Relaxed point defects in CsZn3CdGa3Al2Te3Se9 (P1)

Each is one defect in a periodic cell, named by the atoms that it adds and removes. Nearby atoms may have rearranged, and its site needn't be the most stable one. Unless it was free, the lattice is the bulk crystal's, which may come from another functional.

Ga in place of one Te atom (Al6Cd3Cs3Ga10Se27Te8Zn9, charge -3), loosely relaxed in r2SCAN+rVV10:
66
Lattice="-5.3335 4.8033 7.7774 -6.2726 3.6763 -7.8672 -8.8351 -12.2209 7.871" pbc="T T T"
Al -7.152 0.479 -4.435
Zn -8.89 5.486 -2.733
Se -6.379 1.761 -2.541
Se -9.699 3.302 -1.781
Ga -4.594 0.449 -1.615
Te -10.426 -3.26 -1.313
Te -5.709 -1.636 -0.597
Ga -11.504 3.819 -0.285
Cs -9.01 -0.04 0.093
Cd -12.443 -3.147 0.537
Te -12.422 1.522 0.571
Te -3.517 1.544 0.55
Se -7.319 3.1 1.222
Se -13.518 -5.423 1.264
Se -10.632 4.993 1.763
Se -7.92 -3.477 1.881
Ga -11.342 -6.534 2.065
Ga -14.409 1.973 2.337
Ga -5.452 2.021 2.336
Se -11.354 -1.75 2.504
Se -2.504 -1.715 2.554
Se -12.45 -8.682 2.909
Al -15.122 -4.893 2.932
Se -15.131 -0.219 2.863
Se -6.194 -0.192 2.897
Al -8.949 3.605 2.92
Al -6.329 -4.865 3.011
Se -16.023 -7.058 3.444
Al -9.743 -3.231 3.435
Se -7.105 -7.038 3.537
Se -9.787 1.467 3.475
Zn -13.302 -1.463 4.03
Zn -4.433 -1.403 4.109
Se -13.399 3.222 4.146
Se -10.754 -5.231 4.232
Se -4.482 3.216 4.169
Zn -14.154 -8.257 4.513
Zn -16.893 0.182 4.567
Zn -7.938 0.231 4.553
Se -14.261 -3.627 4.717
Se -8.018 4.898 4.716
Se -5.272 -3.639 4.824
Zn -8.937 -6.641 5.105
Zn -11.62 1.693 5.09
Se -17.905 -1.97 5.277
Se -8.961 -1.895 5.347
Se -12.357 -0.397 5.982
Se -9.672 -8.833 6.088
Ga -7.197 -3.25 6.247
Te -13.24 -6.83 6.518
Te -6.945 1.706 6.496
Ga -15.928 -2.943 6.558
Te -17.271 -5.283 7.18
Te -8.272 -5.34 7.276
Ga -11.471 -8.322 7.59
Cs -11.539 -3.581 7.647
Ga -14.349 -0.419 7.637
Cs -8.841 -12.047 7.907
Cd -15.263 -6.676 8.412
Cd -8.978 1.745 8.383
Ga -14.663 -2.618 8.704
Se -9.979 -0.58 9.107
Se -10.598 -7.204 9.644
Se -14.073 -5.487 10.407
Al -12.4 -6.898 11.281
Zn -16.031 -5.01 11.864

Ga in place of one Te atom (Al6Cd3Cs3Ga10Se27Te8Zn9, charge +2, atomic moments summing to 0.6 μB), loosely relaxed in r2SCAN+rVV10:
66
Lattice="-5.3335 4.8033 7.7774 -6.2726 3.6763 -7.8672 -8.8351 -12.2209 7.871" pbc="T T T"
Se -8.725 2.062 -5.235
Al -7.127 0.513 -4.409
Zn -9.443 5.159 -3.145
Se -6.342 1.774 -2.472
Se -9.721 3.312 -1.716
Ga -4.551 0.43 -1.57
Te -10.577 -3.2 -1.328
Te -5.707 -1.589 -0.517
Ga -8.824 -4.701 -0.247
Ga -11.597 3.814 -0.24
Cs -9.043 -0.039 0.057
Cd -12.573 -3.071 0.575
Te -12.438 1.494 0.579
Te -3.466 1.523 0.633
Se -7.386 2.999 1.226
Se -13.598 -5.454 1.254
Se -10.625 5.016 1.749
Se -7.956 -3.538 1.811
Ga -11.691 -6.506 2.34
Ga -5.515 1.927 2.315
Ga -14.379 2.042 2.339
Se -11.386 -1.721 2.481
Se -12.435 -8.755 2.802
Al -15.115 -4.75 2.95
Se -15.109 -0.177 2.853
Al -9.011 3.583 2.945
Al -6.276 -4.904 2.984
Se -6.222 -0.243 2.962
Al -9.796 -3.212 3.39
Se -7.128 -7.065 3.486
Se -9.844 1.442 3.474
Se -15.953 -6.782 4.02
Zn -13.241 -1.208 4.018
Zn -4.437 -1.467 4.117
Se -10.725 -5.299 4.175
Se -13.398 3.263 4.182
Se -4.612 3.289 4.172
Zn -16.878 0.214 4.478
Zn -14.013 -8.455 4.607
Zn -8.019 0.206 4.574
Se -14.115 -3.472 4.694
Se -8.011 4.874 4.717
Se -5.326 -3.662 4.825
Zn -8.878 -6.717 5.124
Zn -11.57 1.822 5.137
Se -17.957 -1.973 5.289
Se -9.037 -1.949 5.314
Se -9.671 -8.885 6.069
Ga -16.068 -3.179 6.111
Se -12.301 -0.343 6.079
Ga -7.241 -3.23 6.253
Ga -16.099 -5.701 6.363
Te -13.101 -6.828 6.473
Te -7.008 1.677 6.498
Te -8.362 -5.329 7.247
Ga -11.409 -8.403 7.651
Cs -20.335 -3.763 7.761
Cs -11.573 -3.535 7.853
Te -15.081 -2.245 8.367
Cd -15.1 -6.979 8.499
Cd -8.951 1.84 8.465
Se -9.937 -0.53 9.087
Se -10.577 -7.16 9.663
Se -14.075 -5.445 10.317
Al -12.425 -6.883 11.225
Zn -16.012 -5.11 11.866

Ga in place of one Te atom (Al6Cd3Cs3Ga10Se27Te8Zn9, charge -2, atomic moments summing to 0.5 μB), relaxed in r2SCAN+rVV10:
66
Lattice="-5.3335 4.8033 7.7774 -6.2726 3.6763 -7.8672 -8.8351 -12.2209 7.871" pbc="T T T"
Al -7.154 0.476 -4.436
Zn -8.935 5.467 -2.747
Se -6.384 1.75 -2.529
Se -9.712 3.294 -1.785
Ga -4.579 0.454 -1.616
Te -10.438 -3.267 -1.294
Te -5.698 -1.626 -0.594
Ga -11.516 3.814 -0.288
Cs -9.008 -0.021 0.062
Cd -12.464 -3.146 0.556
Te -12.405 1.504 0.571
Te -3.514 1.534 0.557
Se -7.315 3.099 1.211
Se -13.496 -5.444 1.292
Se -10.634 4.986 1.763
Se -7.882 -3.466 1.879
Ga -11.443 -6.562 2.261
Ga -14.384 1.963 2.326
Ga -5.456 2.02 2.333
Se -11.363 -1.76 2.52
Se -2.505 -1.719 2.557
Se -12.453 -8.708 2.95
Al -15.143 -4.917 2.924
Se -15.123 -0.227 2.872
Se -6.194 -0.192 2.891
Al -8.944 3.602 2.912
Al -6.285 -4.887 3.018
Al -9.749 -3.243 3.43
Se -16.035 -7.068 3.462
Se -7.105 -7.045 3.538
Se -9.778 1.46 3.459
Zn -13.312 -1.441 4.045
Zn -4.436 -1.405 4.102
Se -13.4 3.214 4.147
Se -4.496 3.247 4.155
Se -10.734 -5.245 4.281
Zn -14.187 -8.285 4.549
Zn -16.88 0.166 4.563
Zn -7.936 0.22 4.551
Se -14.23 -3.655 4.707
Se -8.006 4.886 4.713
Se -5.269 -3.647 4.829
Zn -8.899 -6.667 5.15
Zn -11.583 1.745 5.072
Se -17.88 -1.999 5.268
Se -8.961 -1.92 5.332
Se -12.283 -0.376 5.981
Se -9.646 -8.859 6.096
Ga -7.194 -3.257 6.252
Ga -15.965 -3.136 6.414
Te -13.221 -6.849 6.518
Te -6.948 1.702 6.485
Te -17.266 -5.328 7.184
Te -8.29 -5.328 7.305
Ga -11.456 -8.352 7.59
Ga -14.102 -0.173 7.647
Cs -11.675 -3.58 7.759
Cs -8.844 -12.068 7.912
Cd -15.232 -6.706 8.418
Cd -8.97 1.742 8.382
Ga -15.025 -2.224 8.452
Se -9.962 -0.598 9.101
Se -10.584 -7.208 9.634
Se -14.055 -5.41 10.361
Al -12.41 -6.878 11.241
Zn -15.998 -5.043 11.874

Ga in place of one Cs atom (Al6Cd3Cs2Ga10Se27Te9Zn9, charge +2), loosely relaxed in r2SCAN+rVV10:
66
Lattice="-5.3335 4.8033 7.7774 -6.2726 3.6763 -7.8672 -8.8351 -12.2209 7.871" pbc="T T T"
Al -7.151 0.502 -4.485
Zn -8.951 5.522 -2.793
Se -6.453 1.82 -2.572
Se -9.658 3.374 -1.785
Ga -4.582 0.699 -1.678
Te -10.538 -2.972 -1.37
Te -5.593 -1.663 -0.806
Ga -11.509 3.797 -0.321
Te -12.297 1.46 0.531
Cd -12.521 -3.032 0.559
Te -3.537 1.556 0.558
Se -7.427 3.039 1.148
Se -13.539 -5.367 1.217
Ga -6.797 -1.514 1.381
Se -10.656 5.02 1.712
Se -7.977 -3.563 1.855
Ga -14.331 1.951 2.194
Ga -5.481 2.198 2.219
Ga -11.715 -6.463 2.347
Se -11.408 -1.667 2.508
Se -2.509 -1.672 2.507
Se -15.158 -0.198 2.831
Se -12.439 -8.681 2.874
Al -15.2 -4.888 2.899
Al -9.009 3.633 2.884
Al -6.177 -4.969 3.022
Se -6.181 -0.092 3.133
Se -16.064 -7.035 3.407
Se -7.142 -7.055 3.482
Al -9.901 -3.141 3.502
Se -9.877 1.492 3.453
Zn -13.389 -1.439 3.966
Se -13.506 3.264 4.066
Se -4.535 3.282 4.131
Se -10.698 -5.273 4.194
Zn -4.245 -1.501 4.197
Zn -14.216 -8.256 4.483
Zn -16.867 0.262 4.515
Se -14.235 -3.645 4.716
Zn -8.2 0.271 4.692
Se -8.054 4.918 4.692
Se -5.308 -3.632 4.784
Zn -11.848 1.658 4.841
Zn -8.868 -6.719 5.163
Se -17.916 -1.904 5.247
Se -9.019 -1.928 5.381
Se -12.384 -0.4 5.987
Se -9.66 -8.868 6.09
Ga -16.139 -3.24 6.157
Ga -7.197 -3.252 6.266
Te -13.254 -6.851 6.468
Te -6.941 1.715 6.451
Te -17.289 -5.29 7.192
Te -8.353 -5.308 7.266
Ga -14.3 0.094 7.303
Ga -11.471 -8.305 7.56
Cs -8.897 -12.069 7.865
Cs -11.664 -3.686 7.881
Cd -15.252 -6.781 8.383
Te -15.084 -2.145 8.362
Cd -8.864 1.663 8.405
Se -9.976 -0.617 9.009
Se -10.605 -7.167 9.618
Se -14.098 -5.414 10.31
Al -12.445 -6.843 11.205
Zn -15.984 -5.025 11.855

Ga in place of one Cs atom (Al6Cd3Cs2Ga10Se27Te9Zn9, charge +1, atomic moments summing to 0.6 μB), relaxed in r2SCAN+rVV10:
66
Lattice="-5.3335 4.8033 7.7774 -6.2726 3.6763 -7.8672 -8.8351 -12.2209 7.871" pbc="T T T"
Al -7.144 0.494 -4.461
Zn -8.965 5.497 -2.79
Se -6.417 1.807 -2.558
Se -9.69 3.355 -1.808
Ga -4.583 0.6 -1.665
Te -10.518 -2.99 -1.339
Te -5.61 -1.653 -0.71
Ga -8.903 -4.666 -0.359
Ga -11.518 3.797 -0.318
Te -12.304 1.449 0.528
Cd -12.52 -3.028 0.566
Te -3.537 1.548 0.56
Ga -7.517 -1.047 1.076
Se -7.407 3.036 1.143
Se -13.531 -5.378 1.229
Se -10.649 5.001 1.721
Se -7.978 -3.539 1.823
Ga -14.314 1.958 2.217
Ga -11.698 -6.483 2.349
Ga -5.498 2.126 2.261
Se -11.402 -1.692 2.523
Se -2.487 -1.672 2.532
Se -15.134 -0.202 2.843
Se -12.433 -8.696 2.878
Al -15.186 -4.895 2.915
Al -8.998 3.597 2.879
Al -6.207 -4.926 2.978
Se -6.18 -0.136 3.022
Se -16.037 -7.042 3.439
Al -9.852 -3.184 3.449
Se -9.851 1.456 3.443
Se -7.121 -7.039 3.489
Zn -13.361 -1.417 4.006
Zn -4.315 -1.477 4.141
Se -13.462 3.243 4.088
Se -4.53 3.273 4.137
Se -10.711 -5.284 4.201
Zn -14.185 -8.272 4.516
Zn -16.84 0.284 4.523
Zn -8.08 0.266 4.616
Se -14.231 -3.64 4.73
Se -8.042 4.896 4.68
Se -5.306 -3.638 4.766
Zn -11.734 1.718 4.952
Zn -8.875 -6.726 5.147
Se -17.904 -1.901 5.232
Se -8.993 -1.927 5.326
Se -12.371 -0.388 6.016
Se -9.655 -8.882 6.085
Ga -16.14 -3.241 6.164
Ga -7.194 -3.247 6.244
Te -13.225 -6.846 6.488
Te -6.963 1.707 6.473
Te -17.276 -5.309 7.19
Te -8.349 -5.31 7.253
Ga -11.463 -8.338 7.57
Cs -8.893 -12.08 7.883
Cs -11.648 -3.662 7.859
Cd -15.239 -6.794 8.386
Te -15.079 -2.15 8.355
Cd -8.901 1.695 8.441
Se -9.956 -0.623 9.016
Se -10.592 -7.183 9.624
Se -14.084 -5.42 10.309
Al -12.439 -6.861 11.205
Zn -15.981 -5.056 11.854

Ga in place of one Cd atom (Al6Cd2Cs3Ga10Se27Te9Zn9, charge +1), relaxed in r2SCAN+rVV10:
66
Lattice="-5.3335 4.8033 7.7774 -6.2726 3.6763 -7.8672 -8.8351 -12.2209 7.871" pbc="T T T"
Al -7.155 0.485 -4.431
Zn -8.916 5.481 -2.788
Se -6.354 1.781 -2.548
Se -9.678 3.331 -1.805
Ga -4.577 0.457 -1.62
Te -10.637 -3.192 -1.232
Te -5.711 -1.618 -0.596
Ga -11.499 3.833 -0.317
Ga -8.798 -4.719 -0.22
Cs -8.953 0.097 -0.018
Te -12.42 1.517 0.543
Ga -12.466 -3.082 0.598
Te -3.516 1.517 0.572
Se -7.316 3.097 1.232
Se -13.419 -5.257 1.253
Se -7.923 -3.51 1.793
Se -10.644 4.97 1.76
Ga -14.375 2.015 2.304
Ga -5.468 1.995 2.338
Ga -11.606 -6.506 2.393
Se -11.481 -1.85 2.434
Se -2.485 -1.701 2.55
Se -12.421 -8.69 2.88
Al -15.173 -4.868 2.941
Se -15.144 -0.185 2.879
Se -6.212 -0.215 2.884
Al -8.975 3.57 2.913
Al -6.245 -4.9 2.969
Se -15.973 -7.04 3.427
Al -9.758 -3.265 3.379
Se -9.811 1.403 3.441
Se -7.12 -7.037 3.509
Zn -13.398 -1.395 4.064
Zn -4.404 -1.348 4.075
Se -13.423 3.213 4.163
Se -4.496 3.231 4.171
Se -10.667 -5.296 4.261
Zn -14.16 -8.289 4.549
Zn -16.923 0.184 4.5
Zn -7.948 0.208 4.54
Se -8.017 4.87 4.699
Se -14.208 -3.638 4.76
Se -5.293 -3.616 4.764
Zn -11.566 1.782 5.072
Zn -8.853 -6.788 5.184
Se -17.909 -1.965 5.283
Se -9.009 -1.99 5.293
Se -12.351 -0.377 6.015
Se -9.649 -8.917 6.101
Ga -16.126 -3.281 6.204
Ga -7.169 -3.25 6.234
Te -13.171 -6.849 6.499
Te -6.967 1.675 6.464
Te -17.242 -5.357 7.221
Te -8.166 -5.424 7.338
Ga -11.463 -8.395 7.596
Cs -8.893 -12.129 7.907
Cs -11.536 -3.69 7.885
Cd -15.163 -6.769 8.419
Te -15.029 -2.216 8.388
Cd -8.959 1.783 8.377
Se -9.953 -0.588 9.042
Se -10.575 -7.19 9.64
Se -14.033 -5.424 10.365
Al -12.425 -6.919 11.237
Zn -15.982 -5.105 11.865

Ga in place of one Cd atom (Al6Cd2Cs3Ga10Se27Te9Zn9, charge -1), relaxed in r2SCAN+rVV10:
66
Lattice="-5.3335 4.8033 7.7774 -6.2726 3.6763 -7.8672 -8.8351 -12.2209 7.871" pbc="T T T"
Al -7.155 0.476 -4.426
Zn -8.892 5.44 -2.754
Se -6.335 1.76 -2.545
Se -9.697 3.294 -1.796
Ga -4.547 0.455 -1.612
Te -10.968 -3.208 -0.925
Te -5.688 -1.606 -0.581
Ga -11.516 3.79 -0.298
Ga -8.969 -4.628 -0.215
Cs -0.13 -0.087 0.028
Cs -9.006 0.005 -0.004
Te -12.43 1.493 0.543
Te -3.489 1.545 0.553
Se -13.525 -5.828 1.089
Ga -13.107 -3.022 1.235
Se -7.299 3.115 1.221
Se -10.646 4.999 1.749
Se -7.938 -3.498 1.811
Ga -11.643 -6.643 2.269
Ga -14.379 1.988 2.319
Ga -5.435 2.029 2.327
Se -2.485 -1.707 2.551
Se -11.278 -1.544 2.572
Al -15 -4.984 2.798
Se -6.201 -0.173 2.856
Al -8.937 3.645 2.914
Se -12.324 -8.835 2.961
Al -6.273 -4.893 2.962
Se -15.138 -0.179 2.96
Al -9.794 -3.168 3.37
Se -9.831 1.526 3.436
Se -15.962 -7.075 3.492
Se -7.076 -7.055 3.488
Zn -13.282 -1.39 4.038
Se -10.734 -5.286 4.073
Zn -4.43 -1.36 4.062
Se -13.448 3.23 4.175
Se -4.445 3.229 4.165
Zn -14.11 -8.313 4.531
Zn -7.999 0.243 4.457
Se -14.148 -3.681 4.675
Se -5.298 -3.596 4.744
Zn -16.858 0.302 4.662
Se -7.961 4.866 4.737
Zn -8.887 -6.678 5.07
Zn -11.606 1.791 5.087
Se -17.833 -1.992 5.239
Se -8.998 -1.874 5.263
Se -9.551 -8.856 6.099
Ga -16.041 -3.301 6.147
Se -12.454 -0.299 6.074
Ga -7.216 -3.189 6.172
Te -6.971 1.621 6.439
Te -13.121 -6.847 6.476
Te -8.322 -5.248 7.135
Te -17.206 -5.347 7.213
Ga -11.384 -8.368 7.571
Cs -11.55 -3.609 7.807
Te -14.971 -2.255 8.341
Cd -15.114 -6.754 8.393
Cd -8.945 1.765 8.37
Se -9.943 -0.581 9.058
Se -10.478 -7.241 9.608
Se -13.953 -5.467 10.354
Al -12.315 -6.943 11.208
Zn -15.853 -5.124 11.922

Ga in place of one Zn atom (Al6Cd3Cs3Ga10Se27Te9Zn8, charge +1), loosely relaxed in r2SCAN+rVV10:
66
Lattice="-5.3335 4.8033 7.7774 -6.2726 3.6763 -7.8672 -8.8351 -12.2209 7.871" pbc="T T T"
Al -7.144 0.475 -4.436
Ga -8.948 5.505 -2.735
Se -6.369 1.755 -2.525
Se -9.707 3.368 -1.839
Ga -4.577 0.441 -1.607
Te -10.545 -3.168 -1.329
Te -5.703 -1.623 -0.576
Ga -11.544 3.837 -0.276
Ga -8.809 -4.69 -0.245
Cs -8.974 0.018 0.054
Te -12.395 1.504 0.535
Cd -12.541 -3.072 0.578
Te -3.501 1.527 0.568
Se -7.314 3.085 1.235
Se -13.546 -5.438 1.268
Se -7.93 -3.525 1.809
Se -10.623 4.992 1.753
Ga -14.351 1.99 2.312
Ga -5.46 1.96 2.304
Ga -11.672 -6.508 2.379
Se -11.397 -1.739 2.52
Se -2.471 -1.699 2.55
Se -12.425 -8.727 2.899
Se -15.096 -0.219 2.851
Se -6.213 -0.219 2.888
Al -8.969 3.581 2.926
Al -15.163 -4.879 2.951
Al -6.246 -4.905 2.97
Al -9.776 -3.219 3.394
Se -16.029 -7.053 3.519
Se -7.097 -7.052 3.505
Se -9.813 1.437 3.452
Zn -4.424 -1.418 4.033
Zn -13.305 -1.368 4.053
Se -10.693 -5.292 4.208
Se -13.392 3.214 4.154
Se -4.483 3.225 4.172
Zn -16.85 0.211 4.487
Zn -7.972 0.208 4.533
Zn -14.145 -8.35 4.585
Se -8.011 4.872 4.714
Se -14.201 -3.63 4.751
Se -5.286 -3.635 4.783
Zn -8.857 -6.735 5.149
Zn -11.571 1.757 5.1
Se -17.902 -1.947 5.278
Se -8.992 -1.941 5.299
Se -9.628 -8.894 6.098
Se -12.316 -0.397 6.059
Ga -16.089 -3.213 6.192
Ga -7.2 -3.242 6.22
Te -13.16 -6.841 6.481
Te -6.967 1.683 6.456
Te -17.225 -5.333 7.233
Te -8.325 -5.317 7.251
Ga -11.443 -8.384 7.581
Cs -8.914 -12.136 7.899
Cs -11.591 -3.619 7.861
Cd -15.12 -6.813 8.415
Te -15.052 -2.202 8.399
Cd -8.956 1.766 8.383
Se -9.927 -0.594 9.061
Se -10.565 -7.202 9.641
Se -14.045 -5.455 10.373
Al -12.382 -6.888 11.235
Zn -15.981 -5.098 11.898

Ga in place of one Zn atom (Al6Cd3Cs3Ga10Se27Te9Zn8, charge -1), relaxed in r2SCAN+rVV10:
66
Lattice="-5.3335 4.8033 7.7774 -6.2726 3.6763 -7.8672 -8.8351 -12.2209 7.871" pbc="T T T"
Se -8.74 1.973 -5.234
Al -7.114 0.495 -4.377
Ga -9.286 5.015 -3.243
Se -6.313 1.817 -2.513
Ga -4.539 0.504 -1.582
Te -10.531 -3.092 -1.365
Se -9.655 2.797 -1.369
Te -5.633 -1.59 -0.539
Ga -8.867 -4.696 -0.277
Ga -11.462 3.674 -0.161
Cs -8.915 -0.148 0.361
Cd -12.494 -2.979 0.562
Te -3.497 1.543 0.626
Te -12.491 1.427 0.659
Se -13.433 -5.351 1.174
Se -7.343 3.101 1.224
Se -7.977 -3.54 1.798
Se -10.617 4.977 1.816
Ga -11.641 -6.514 2.314
Ga -14.412 1.989 2.364
Ga -5.472 2.112 2.38
Se -11.415 -1.731 2.592
Se -12.352 -8.743 2.823
Al -15.095 -4.903 2.869
Se -15.164 -0.218 2.899
Al -6.284 -4.874 3.001
Se -6.138 -0.136 2.976
Al -8.929 3.616 2.961
Se -15.802 -7.065 3.327
Al -9.784 -3.224 3.422
Se -7.132 -7.032 3.495
Se -9.762 1.473 3.544
Zn -13.375 -1.39 4.083
Se -4.663 3.543 4.105
Se -10.703 -5.305 4.189
Se -13.388 3.227 4.186
Zn -4.307 -1.197 4.259
Zn -14.062 -8.291 4.499
Zn -16.914 0.228 4.523
Zn -7.913 0.235 4.601
Se -14.23 -3.642 4.723
Se -7.966 4.906 4.75
Se -5.334 -3.559 4.75
Zn -11.563 1.801 5.143
Zn -8.879 -6.744 5.153
Se -17.937 -1.931 5.21
Se -8.988 -1.934 5.316
Se -12.343 -0.363 6.05
Se -9.624 -8.903 6.079
Ga -16.221 -3.372 6.102
Ga -7.194 -3.243 6.248
Te -13.153 -6.861 6.494
Te -6.832 1.612 6.552
Te -17.326 -5.557 6.891
Te -8.354 -5.313 7.252
Ga -11.435 -8.392 7.586
Cs -11.603 -3.601 7.836
Cs -8.821 -12.138 7.874
Cd -15.263 -6.743 8.32
Te -15.109 -2.221 8.273
Cd -8.881 1.788 8.424
Se -9.958 -0.554 9.098
Se -10.539 -7.189 9.599
Se -14.062 -5.301 10.192
Al -12.449 -6.779 11.102
Zn -15.908 -5.085 11.827

Ga in place of one Al atom (Al5Cd3Cs3Ga10Se27Te9Zn9, charge -2), relaxed in r2SCAN+rVV10:
66
Lattice="-5.3335 4.8033 7.7774 -6.2726 3.6763 -7.8672 -8.8351 -12.2209 7.871" pbc="T T T"
Al -7.068 0.604 -4.337
Se -7.985 -1.201 -3.267
Zn -8.894 5.442 -2.768
Se -6.216 1.935 -2.493
Se -9.641 3.306 -1.844
Ga -4.572 0.435 -1.603
Te -10.612 -3.177 -1.447
Te -5.575 -1.66 -0.51
Ga -8.839 -4.636 -0.325
Ga -11.484 3.747 -0.338
Cs -8.932 0.025 0.015
Cs -15.156 -8.475 0.089
Cd -12.547 -2.984 0.519
Te -12.377 1.48 0.454
Te -3.495 1.47 0.586
Se -13.507 -5.369 1.242
Se -7.301 3.093 1.23
Se -7.978 -3.491 1.733
Se -10.626 4.981 1.75
Ga -11.643 -6.468 2.334
Ga -5.451 1.979 2.331
Se -11.501 -1.684 2.527
Se -2.414 -1.653 2.527
Ga -14.317 1.694 2.716
Al -6.268 -4.922 2.84
Se -15.486 -0.762 2.802
Se -12.364 -8.677 2.896
Se -6.209 -0.199 2.92
Al -8.971 3.609 2.907
Al -15.141 -4.908 2.957
Ga -9.82 -3.156 3.351
Se -15.944 -7.066 3.481
Se -7.157 -7.043 3.498
Se -9.833 1.486 3.48
Zn -13.542 -1.429 4.018
Zn -4.359 -1.398 4.034
Se -10.737 -5.247 4.189
Se -4.466 3.204 4.158
Zn -16.958 0.061 4.465
Zn -14.042 -8.195 4.594
Se -5.314 -3.636 4.629
Zn -7.977 0.26 4.553
Se -7.992 4.892 4.698
Se -14.202 -3.742 4.831
Zn -8.902 -6.702 5.128
Zn -11.652 1.907 5.088
Se -8.996 -1.906 5.277
Se -18.025 -2.065 5.374
Se -12.415 -0.334 5.91
Se -9.628 -8.878 6.096
Ga -16.14 -3.299 6.208
Ga -7.126 -3.173 6.153
Te -6.93 1.672 6.494
Te -13.073 -6.792 6.56
Te -17.238 -5.384 7.246
Te -8.335 -5.243 7.18
Ga -11.445 -8.45 7.628
Cs -11.567 -3.554 7.882
Te -15.051 -2.153 8.342
Cd -15.134 -6.784 8.397
Cd -8.883 1.614 8.481
Se -9.958 -0.672 9.054
Se -10.572 -7.265 9.636
Se -14.012 -5.442 10.354
Al -12.401 -6.933 11.241
Zn -15.937 -5.086 11.884

Al in place of one Se atom (Al7Cd3Cs3Ga9Se26Te9Zn9, charge +1), loosely relaxed in r2SCAN+rVV10:
66
Lattice="-5.3335 4.8033 7.7774 -6.2726 3.6763 -7.8672 -8.8351 -12.2209 7.871" pbc="T T T"
Al -7.189 0.469 -4.48
Zn -8.822 5.431 -2.79
Se -6.414 1.727 -2.565
Se -9.691 3.339 -1.778
Ga -4.597 0.474 -1.635
Te -10.564 -3.094 -1.272
Te -5.738 -1.57 -0.558
Ga -11.534 3.857 -0.33
Ga -8.868 -4.627 -0.145
Cs -9.011 0.125 0.028
Cd -12.665 -3.118 0.534
Te -12.473 1.556 0.539
Te -3.545 1.618 0.513
Se -13.503 -5.595 0.936
Se -7.306 3.122 1.247
Se -10.654 5.015 1.723
Se -8.039 -3.468 1.935
Ga -11.72 -6.515 2.262
Ga -14.416 2.058 2.293
Ga -5.449 2.041 2.371
Se -2.566 -1.763 2.521
Se -11.567 -1.723 2.497
Al -15.04 -5.233 2.777
Se -12.374 -8.74 2.872
Se -15.147 -0.16 2.881
Se -6.196 -0.175 2.881
Al -8.997 3.61 2.894
Al -6.32 -4.854 3.051
Se -16.106 -7.307 3.266
Se -9.856 1.465 3.439
Al -9.918 -3.109 3.463
Se -7.145 -7.011 3.62
Zn -4.424 -1.34 4.102
Zn -13.208 -0.892 4.055
Se -11.053 -5.135 4.249
Se -13.435 3.223 4.152
Se -4.409 3.215 4.203
Zn -14.257 -8.431 4.384
Zn -7.979 0.252 4.487
Zn -16.87 0.214 4.588
Se -8.027 4.876 4.696
Se -5.35 -3.573 4.823
Al -13.618 -4.652 4.854
Zn -11.574 1.832 5.114
Se -17.457 -2.1 5.247
Zn -8.847 -6.763 5.285
Se -9.077 -1.856 5.333
Se -9.615 -8.916 6.062
Ga -15.455 -3.345 6.157
Ga -7.27 -3.175 6.226
Se -12.328 -0.336 6.171
Te -13.341 -6.935 6.438
Te -7.015 1.681 6.439
Te -17.027 -5.273 7.105
Te -8.424 -5.238 7.28
Ga -11.361 -8.325 7.576
Cs -5.35 4.754 7.691
Cs -11.619 -3.676 8.145
Cd -9.018 1.739 8.339
Te -14.962 -2.139 8.52
Cd -15.203 -6.708 8.572
Se -10.052 -0.578 9.1
Se -10.432 -7.291 9.637
Se -13.886 -5.477 10.462
Al -12.224 -6.975 11.292
Zn -15.941 -5.131 11.848

Al in place of one Se atom (Al7Cd3Cs3Ga9Se26Te9Zn9, charge +3), loosely relaxed in r2SCAN+rVV10:
66
Lattice="-5.3335 4.8033 7.7774 -6.2726 3.6763 -7.8672 -8.8351 -12.2209 7.871" pbc="T T T"
Se -8.706 1.927 -5.231
Al -7.057 0.348 -4.437
Al -7.785 3.581 -3.651
Zn -9.08 5.546 -2.721
Se -6.276 1.685 -2.533
Se -9.776 3.275 -1.837
Ga -4.372 0.344 -1.513
Te -10.517 -3.161 -1.367
Te -5.7 -1.595 -0.536
Ga -8.808 -4.676 -0.233
Ga -11.581 3.773 -0.197
Cs -9.015 -0.021 0.099
Cd -12.497 -3.022 0.507
Te -12.41 1.451 0.575
Te -3.414 1.566 0.626
Se -13.601 -5.415 1.234
Se -7.336 3.051 1.17
Se -10.577 4.977 1.744
Se -7.931 -3.504 1.812
Ga -14.347 1.957 2.342
Ga -5.483 1.978 2.277
Ga -11.672 -6.443 2.376
Se -11.418 -1.744 2.526
Al -14.956 -4.18 2.673
Se -12.452 -8.702 2.779
Se -15.085 -0.242 2.888
Se -6.245 -0.206 2.858
Al -8.936 3.539 2.909
Al -6.277 -4.904 2.974
Al -9.774 -3.199 3.4
Se -7.11 -7.058 3.471
Se -9.808 1.43 3.489
Zn -4.611 -1.454 4.103
Zn -13.253 -1.293 4.114
Se -4.503 3.248 4.094
Se -10.722 -5.26 4.22
Se -13.398 3.187 4.197
Zn -16.877 0.22 4.478
Zn -7.968 0.195 4.554
Zn -13.858 -8.486 4.653
Se -7.951 4.894 4.656
Se -5.307 -3.683 4.81
Se -14.198 -3.592 4.781
Zn -8.861 -6.701 5.098
Zn -11.559 1.757 5.126
Se -17.937 -1.924 5.266
Se -9 -1.934 5.322
Se -9.645 -8.862 6.036
Se -12.272 -0.374 6.121
Ga -7.224 -3.252 6.235
Ga -16.158 -3.208 6.198
Te -13.226 -6.812 6.457
Te -6.898 1.683 6.466
Te -17.199 -5.356 7.188
Te -8.359 -5.33 7.24
Ga -11.454 -8.358 7.488
Cs -8.847 -12.101 7.752
Cs -11.584 -3.59 7.862
Cd -8.979 1.672 8.233
Cd -15.174 -6.819 8.436
Te -15.089 -2.172 8.381
Se -9.905 -0.589 9.11
Se -10.686 -7.084 9.559
Se -14.062 -5.391 10.311
Al -12.462 -6.846 11.241
Zn -15.976 -5.045 11.819
